Relaxed structures: P21/c Ba2Bi2O5(100) on P63mc AlN(10-10)

2 cells of Ba2Bi2O5(100) on 6 of AlN(10-10), with [001] along [1-210]; the film is strained by +2.2% and −1.1% in the plane and +0.4% along its normal. The learned potential PET-MAD placed the film on the substrate, for up to three pairs of terminations. DFT then relaxed up to 6 Å on each side of the interface, with the rest of the substrate held and the rest of the film rigid, and the same atoms of each slab alone.

The interface (84 Al, 24 Ba, 24 Bi, 84 N and 60 O atoms), relaxed in r2SCAN+rVV10:
276
Lattice="6.2031 0 0 0 14.9154 0 0 0 53.76" pbc="T T F"
N 3.1 3.088 7.045
N 6.202 3.088 7.045
N 3.1 8.06 7.045
N 6.202 8.06 7.045
N 3.1 13.032 7.045
N 6.202 13.032 7.045
Al 3.099 4.838 7.242
Al 6.2 4.838 7.242
Al 3.099 9.81 7.242
Al 6.2 9.81 7.242
Al 3.099 14.782 7.242
Al 6.2 14.782 7.242
Al 1.55 2.504 7.812
Al 4.652 2.504 7.812
Al 1.55 7.476 7.812
Al 4.652 7.476 7.812
Al 1.55 12.448 7.812
Al 4.652 12.448 7.812
N 1.548 0.605 7.875
N 4.65 0.605 7.875
N 1.548 5.576 7.875
N 4.65 5.576 7.875
N 1.548 10.548 7.875
N 4.65 10.548 7.875
N 1.55 3.065 9.685
N 4.651 3.065 9.685
Al 1.55 4.949 9.721
Al 4.651 4.949 9.721
N 1.55 8.037 9.685
N 4.651 8.037 9.685
Al 1.55 9.921 9.721
Al 4.651 9.921 9.721
N 1.55 13.008 9.685
N 4.651 13.008 9.685
Al 1.55 14.893 9.721
Al 4.651 14.893 9.721
N 3.1 0.586 10.571
N 6.202 0.586 10.571
Al 3.101 2.49 10.567
Al 6.202 2.49 10.567
N 3.1 5.558 10.571
N 6.202 5.558 10.571
Al 3.101 7.461 10.567
Al 6.202 7.461 10.567
N 3.1 10.53 10.571
N 6.202 10.53 10.571
Al 3.101 12.433 10.567
Al 6.202 12.433 10.567
N 0 3.066 12.366
N 3.102 3.066 12.366
Al 0 4.963 12.366
Al 3.102 4.963 12.366
N 0 8.038 12.366
N 3.102 8.038 12.366
Al 0 9.935 12.366
Al 3.102 9.935 12.366
N 0 13.01 12.366
N 3.102 13.01 12.366
Al 0 14.907 12.366
Al 3.102 14.907 12.366
N 1.551 0.58 13.261
N 4.652 0.58 13.261
Al 1.551 2.478 13.261
Al 4.652 2.478 13.261
N 1.551 5.552 13.261
N 4.652 5.552 13.261
Al 1.551 7.449 13.261
Al 4.652 7.449 13.261
N 1.551 10.524 13.261
N 4.652 10.524 13.261
Al 1.551 12.421 13.261
Al 4.652 12.421 13.261
N 1.551 3.066 15.052
N 4.652 3.066 15.052
Al 1.551 4.963 15.052
Al 4.652 4.963 15.052
N 1.551 8.038 15.052
N 4.652 8.038 15.052
Al 1.551 9.935 15.052
Al 4.652 9.935 15.052
N 1.551 13.01 15.052
N 4.652 13.01 15.052
Al 1.551 14.907 15.052
Al 4.652 14.907 15.052
N 0 0.58 15.947
N 3.102 0.58 15.947
Al 0 2.478 15.947
Al 3.102 2.478 15.947
N 0 5.552 15.947
N 3.102 5.552 15.947
Al 0 7.449 15.947
Al 3.102 7.449 15.947
N 0 10.524 15.947
N 3.102 10.524 15.947
Al 0 12.421 15.947
Al 3.102 12.421 15.947
N 0 3.066 17.738
N 3.102 3.066 17.738
Al 0 4.963 17.738
Al 3.102 4.963 17.738
N 0 8.038 17.738
N 3.102 8.038 17.738
Al 0 9.935 17.738
Al 3.102 9.935 17.738
N 0 13.01 17.738
N 3.102 13.01 17.738
Al 0 14.907 17.738
Al 3.102 14.907 17.738
N 1.551 0.58 18.633
N 4.652 0.58 18.633
Al 1.551 2.478 18.633
Al 4.652 2.478 18.633
N 1.551 5.552 18.633
N 4.652 5.552 18.633
Al 1.551 7.449 18.633
Al 4.652 7.449 18.633
N 1.551 10.524 18.633
N 4.652 10.524 18.633
Al 1.551 12.421 18.633
Al 4.652 12.421 18.633
N 1.558 3.075 20.416
N 4.652 3.061 20.431
Al 1.556 4.976 20.445
Al 4.649 4.961 20.442
N 1.552 8.036 20.445
N 4.648 8.055 20.411
Al 1.568 9.942 20.431
Al 4.638 9.951 20.425
N 1.575 13.003 20.427
N 4.622 13.005 20.428
Al 1.547 14.903 20.429
Al 4.649 14.908 20.428
N 3.097 0.554 21.326
N 6.199 0.596 21.298
Al 0.022 2.479 21.295
Al 3.087 2.459 21.296
N 6.199 5.545 21.334
N 3.107 5.555 21.336
Al 3.132 7.441 21.304
Al 6.17 7.426 21.284
N 6.201 10.53 21.277
Al 6.201 12.427 21.251
N 3.108 10.525 21.371
Al 3.097 12.418 21.398
Al 0.023 9.952 23.042
N 6.2 13.05 22.966
Al 6.202 0.002 23.123
N 0.028 3.061 23.123
N 3.103 3.073 23.093
N 3.132 8.071 23.122
N 6.161 8.07 23.106
Al 3.127 4.972 23.205
Al 6.18 4.964 23.21
Al 3.083 9.972 23.215
Al 3.08 14.869 23.152
N 3.09 12.965 23.326
Al 1.538 7.321 23.604
Al 4.652 2.34 23.693
N 1.537 0.569 23.95
N 4.631 0.562 23.982
Al 1.591 2.431 23.999
N 1.549 5.585 23.961
N 4.654 5.558 24.026
Al 4.659 7.373 24.043
N 1.505 10.518 24.013
N 4.693 10.557 24.025
Al 1.353 12.359 24.039
Al 4.817 12.438 24.023
O 6.146 12.445 25.454
O 1.715 2.741 25.746
O 4.562 8.004 25.792
Bi 5.803 10.151 25.938
Bi 2.568 0.431 26.322
Bi 2.455 7.548 26.296
Bi 5.768 2.28 26.488
O 0.78 0.913 27.59
O 2.73 13.595 27.623
O 3.03 6.189 27.695
O 4.835 10.893 27.697
O 4.055 1.452 27.758
O 5.978 3.813 27.85
O 1.467 8.598 27.808
Ba 5.606 6.288 27.871
Ba 5.429 13.582 27.936
Ba 2.506 3.684 28.046
Ba 2.379 11.164 28.109
Ba 2.403 14.817 29.922
Ba 2.403 7.328 30.049
Ba 5.538 9.998 30.048
Ba 5.512 2.507 30.051
O 5.197 7.443 30.253
O 0.861 12.439 30.307
O 5.261 14.885 30.32
O 2.105 2.424 30.363
O 2.253 9.845 30.441
O 3.97 4.769 30.479
O 0.875 5.146 30.459
O 3.964 12.249 30.456
Bi 2.069 3.98 31.717
Bi 5.166 5.946 31.72
Bi 2.069 11.437 31.717
Bi 5.166 13.403 31.72
O 0.205 3.105 32.634
O 3.3 6.823 32.628
O 0.205 10.563 32.634
O 3.3 14.28 32.628
Bi 1.443 0.25 33.542
Bi 4.544 2.218 33.543
Bi 1.443 7.707 33.542
Bi 4.544 9.676 33.543
O 5.742 1.114 34.869
O 2.646 1.354 34.865
O 4.436 3.775 34.89
O 1.345 6.152 34.892
O 5.742 8.571 34.869
O 2.646 8.811 34.865
O 4.436 11.232 34.89
O 1.345 13.609 34.892
Ba 1.093 3.64 35.289
Ba 4.19 6.286 35.294
Ba 1.093 11.098 35.289
Ba 4.19 13.744 35.294
Ba 4.14 2.559 37.214
Ba 1.038 7.368 37.21
Ba 4.14 10.016 37.214
Ba 1.038 14.826 37.21
O 3.892 0.047 37.617
O 0.784 2.423 37.611
O 2.588 4.844 37.63
O 5.688 5.085 37.639
O 3.892 7.504 37.617
O 0.784 9.88 37.611
O 2.588 12.302 37.63
O 5.688 12.543 37.639
Bi 0.688 3.98 38.959
Bi 3.785 5.946 38.962
Bi 0.688 11.437 38.959
Bi 3.785 13.403 38.962
O 5.028 3.105 39.876
O 1.92 6.823 39.87
O 5.028 10.563 39.876
O 1.92 14.28 39.87
Bi 0.062 0.25 40.784
Bi 3.163 2.218 40.785
Bi 0.062 7.707 40.784
Bi 3.163 9.676 40.785
O 4.329 1.105 42.118
O 1.254 1.422 42.057
O 3.053 3.789 42.119
O 4.329 8.562 42.118
O 1.254 8.879 42.057
O 3.053 11.247 42.119
O 0.026 6.19 42.183
O 0.026 13.647 42.183
Ba 5.902 3.674 42.534
Ba 5.902 11.131 42.534
Ba 2.796 6.29 42.576
Ba 2.796 13.748 42.576
Ba 2.841 2.532 44.385
Ba 2.841 9.99 44.385
Ba 5.789 0.047 44.513
Ba 5.789 7.504 44.513
O 4.333 5.143 44.844
O 4.333 12.601 44.844
O 2.372 0.042 44.885
O 5.493 2.533 44.869
O 2.372 7.499 44.885
O 5.493 9.99 44.869
O 1.331 4.561 45.061
O 1.331 12.019 45.061
Bi 5.667 4.239 46.168
Bi 5.667 11.697 46.168
Bi 2.32 6.03 46.32
Bi 2.32 13.488 46.32
O 0.299 6.376 46.723
O 0.299 13.834 46.723

The strained slab of P21/c Ba2Bi2O5(100) alone (24 Ba, 24 Bi and 60 O atoms), relaxed in r2SCAN+rVV10:
108
Lattice="6.2031 0 0 0 14.9154 0 0 0 34.56" pbc="T T F"
O 1.86 2.59 6.82
O 1.86 10.048 6.82
Bi 6.034 2.261 7.233
Bi 6.034 9.719 7.233
Bi 2.695 0.482 7.381
Bi 2.695 7.94 7.381
O 0.816 0.787 8.481
O 0.816 8.245 8.481
O 4.026 1.394 8.704
O 5.984 3.737 8.657
O 2.879 6.224 8.684
O 4.026 8.852 8.704
O 5.985 11.195 8.657
O 2.879 13.682 8.684
Ba 2.55 3.741 9.035
Ba 2.55 11.198 9.035
Ba 5.508 6.215 9.163
Ba 5.508 13.673 9.163
Ba 5.534 2.523 10.97
Ba 2.436 7.364 11
Ba 5.534 9.98 10.97
Ba 2.436 14.822 11
O 5.254 0.024 11.419
O 2.096 2.427 11.354
O 3.998 4.793 11.417
O 5.254 7.482 11.419
O 2.096 9.885 11.354
O 3.998 12.25 11.417
O 0.875 5.114 11.467
O 0.875 12.572 11.467
Bi 2.064 3.945 12.746
Bi 5.161 5.911 12.749
Bi 2.064 11.403 12.746
Bi 5.161 13.369 12.749
O 0.2 3.071 13.663
O 3.295 6.788 13.656
O 0.2 10.528 13.663
O 3.295 14.246 13.656
Bi 1.438 0.215 14.57
Bi 4.539 2.183 14.572
Bi 1.438 7.673 14.57
Bi 4.539 9.641 14.572
O 5.737 1.079 15.898
O 2.641 1.319 15.894
O 4.431 3.74 15.918
O 1.341 6.117 15.92
O 5.737 8.537 15.898
O 2.641 8.777 15.894
O 4.431 11.198 15.918
O 1.341 13.575 15.92
Ba 1.088 3.605 16.318
Ba 4.185 6.252 16.323
Ba 1.088 11.063 16.318
Ba 4.185 13.709 16.323
Ba 4.135 2.524 18.243
Ba 1.033 7.334 18.239
Ba 4.135 9.982 18.243
Ba 1.033 14.791 18.239
O 3.887 0.012 18.645
O 0.779 2.388 18.64
O 3.887 7.47 18.645
O 0.779 9.846 18.64
O 2.584 4.809 18.659
O 5.683 5.051 18.668
O 2.584 12.267 18.659
O 5.683 12.509 18.668
Bi 0.683 3.945 19.988
Bi 3.78 5.911 19.991
Bi 0.683 11.403 19.988
Bi 3.78 13.369 19.991
O 5.023 3.071 20.905
O 1.915 6.788 20.898
O 5.023 10.528 20.905
O 1.915 14.246 20.898
Bi 0.058 0.215 21.812
Bi 3.158 2.183 21.814
Bi 0.058 7.673 21.812
Bi 3.158 9.641 21.814
O 4.324 1.07 23.147
O 1.249 1.387 23.086
O 3.048 3.755 23.148
O 4.324 8.528 23.147
O 1.249 8.845 23.086
O 3.048 11.213 23.148
O 0.021 6.155 23.211
O 0.021 13.613 23.211
Ba 5.897 3.639 23.563
Ba 2.791 6.255 23.605
Ba 5.897 11.097 23.563
Ba 2.791 13.713 23.605
Ba 2.836 2.498 25.413
Ba 2.836 9.955 25.413
Ba 5.784 0.012 25.541
Ba 5.784 7.47 25.541
O 2.367 0.007 25.914
O 5.488 2.498 25.898
O 4.328 5.109 25.872
O 2.367 7.465 25.914
O 5.488 9.956 25.898
O 4.328 12.566 25.872
O 1.326 4.527 26.09
O 1.326 11.985 26.09
Bi 5.662 4.205 27.197
Bi 5.662 11.662 27.197
Bi 2.315 5.996 27.349
Bi 2.315 13.454 27.349
O 0.294 6.341 27.752
O 0.294 13.799 27.752
